Relaxed point defects in AlNbAs4K4 (I222)

Each is one defect in a periodic cell, named by the atoms that it adds and removes. Nearby atoms may have rearranged, and its site needn't be the most stable one. Unless it was free, the lattice is the bulk crystal's, which may come from another functional.

One interstitial H atom (Al5As20HK20Nb5, charge +1), relaxed in HSE06:
51
Lattice="-3.6461 6.667 9.319 3.6461 6.667 -9.319 -10.9384 6.667 -3.1063" pbc="T T T"
K -4.772 11.162 -10.918
Nb -7.301 13.275 -9.25
As -2.315 8.059 -7.753
K 0.972 8.585 -7.806
As -5.942 11.941 -7.761
As -8.691 14.653 -7.814
K -2.534 11.352 -7.69
Nb -3.654 6.666 -6.207
Al -7.278 13.372 -6.176
As -2.286 5.3 -4.655
As -5.002 8.055 -4.672
K -8.339 8.655 -4.657
K -4.741 11.365 -4.666
As -8.629 11.957 -4.658
K -9.879 15.313 -4.691
K 1.05 4.622 -4.584
K -1.173 8.673 -4.596
As -1.383 11.986 -4.593
As -5.945 14.768 -4.641
Al -3.671 6.658 -3.092
Nb -7.286 13.353 -3.102
K -1.093 4.741 -1.574
H -8.236 7.184 -1.561
K -6.015 8.804 -1.586
As -5.857 12.052 -1.566
As -8.725 14.639 -1.568
As -5.12 5.363 -1.525
As -2.314 8.035 -1.514
As -9.487 8.078 -1.541
K -9.866 11.408 -1.52
K -2.527 11.359 -1.497
K -4.736 15.387 -1.509
Nb -3.685 6.657 0.022
Al -7.298 13.332 0.005
As -2.334 5.234 1.548
K -12.042 11.337 1.525
K -4.755 11.365 1.536
K -9.841 15.273 1.516
As -5.005 8.048 1.585
K -1.141 8.61 1.599
As -8.666 11.956 1.563
As -1.319 11.953 1.58
K -8.338 8.684 1.652
Al -3.648 6.644 3.131
As -2.251 8.005 4.683
K -6.186 8.654 4.665
K -9.837 11.396 4.701
As -13.174 11.967 4.667
Nb -3.625 6.676 6.24
Al -14.55 13.316 6.193
As -4.945 8.091 7.809

One interstitial H atom (Al5As20HK20Nb5, atomic moments summing to 0.9 μB), relaxed in HSE06:
51
Lattice="-3.6461 6.667 9.319 3.6461 6.667 -9.319 -10.9384 6.667 -3.1063" pbc="T T T"
K -4.854 11.215 -10.905
Nb -7.298 13.3 -9.144
K 1.04 8.544 -7.79
As -2.292 8.05 -7.73
K -2.563 11.349 -7.71
As -5.914 11.927 -7.672
As -8.691 14.698 -7.703
Nb -3.646 6.661 -6.196
Al -7.27 13.356 -6.132
As -2.271 5.296 -4.651
As -5.01 8.046 -4.669
K -8.385 8.649 -4.675
As -1.397 11.98 -4.653
K -9.86 15.321 -4.654
K 1.101 4.652 -4.616
K -1.133 8.675 -4.59
K -4.734 11.364 -4.639
As -8.634 11.959 -4.593
As -5.934 14.756 -4.581
Al -3.67 6.652 -3.098
Nb -7.284 13.351 -3.056
K -1.079 4.724 -1.584
H -8.281 7.211 -1.556
As -9.56 8.058 -1.612
K -6.066 8.789 -1.599
As -5.121 5.348 -1.544
As -2.311 8.035 -1.533
K -9.849 11.383 -1.5
K -2.497 11.375 -1.493
As -5.85 12.037 -1.525
As -8.718 14.654 -1.521
K -4.715 15.373 -1.489
Al 0.013 13.278 -0.06
Nb -3.687 6.653 -0.003
Al -7.289 13.33 0.031
As -2.332 5.231 1.515
As -5.018 8.042 1.545
K -12.045 11.338 1.496
K -4.695 11.366 1.546
K -9.848 15.295 1.529
K -8.374 8.657 1.627
K -1.153 8.665 1.578
As -8.661 11.951 1.583
As -1.293 11.988 1.553
Al -3.652 6.645 3.091
As -2.252 8.026 4.615
K -6.195 8.652 4.634
As -13.179 11.97 4.583
K -9.86 11.381 4.7
Nb -3.628 6.682 6.171
As -4.94 8.081 7.742

One interstitial H atom (Al5As20HK20Nb5, charge -1), relaxed in HSE06:
51
Lattice="-3.6461 6.667 9.319 3.6461 6.667 -9.319 -10.9384 6.667 -3.1063" pbc="T T T"
K -4.814 11.354 -10.918
Nb -7.307 13.359 -9.23
K -2.63 11.396 -7.876
As -2.266 8.112 -7.772
K 1.159 8.609 -7.848
As -5.954 11.946 -7.707
As -8.699 14.719 -7.704
Nb -3.582 6.703 -6.224
Al -7.308 13.354 -6.162
As -1.771 12.253 -4.879
As -2.126 5.436 -4.691
As -5.049 8.011 -4.72
K -8.566 8.538 -4.657
K -4.861 11.299 -4.692
K -9.827 15.342 -4.69
K 1.174 4.625 -4.577
K -1.068 8.973 -4.644
As -8.626 11.925 -4.596
As -5.953 14.752 -4.601
Al -3.621 6.697 -3.161
Nb -7.289 13.351 -3.073
Al -10.901 6.671 -3.04
K -6.233 8.694 -1.665
K -1.099 4.624 -1.607
As -5.016 5.311 -1.636
As -2.258 8.066 -1.601
As -5.862 12.017 -1.553
K -9.811 11.349 -1.518
K -2.471 11.415 -1.499
As -8.692 14.686 -1.532
K -4.622 15.305 -1.526
As -9.574 8.063 -1.416
Nb -3.645 6.684 -0.093
Al -7.256 13.359 0.007
As -4.999 8.103 1.401
K -11.82 11.335 1.42
As -2.316 5.273 1.454
K -1.124 8.688 1.521
K -4.701 11.398 1.506
K -9.856 15.294 1.51
As -8.521 11.902 1.576
K -8.335 8.572 1.658
As -1.37 12.002 1.659
Al -3.715 6.662 2.967
As -2.254 7.93 4.528
K -6.153 8.817 4.642
K -9.945 11.407 4.665
As -13.294 11.941 4.763
H -3.073 4.821 5.567
Nb -3.655 6.463 5.935
As -4.883 7.927 7.723
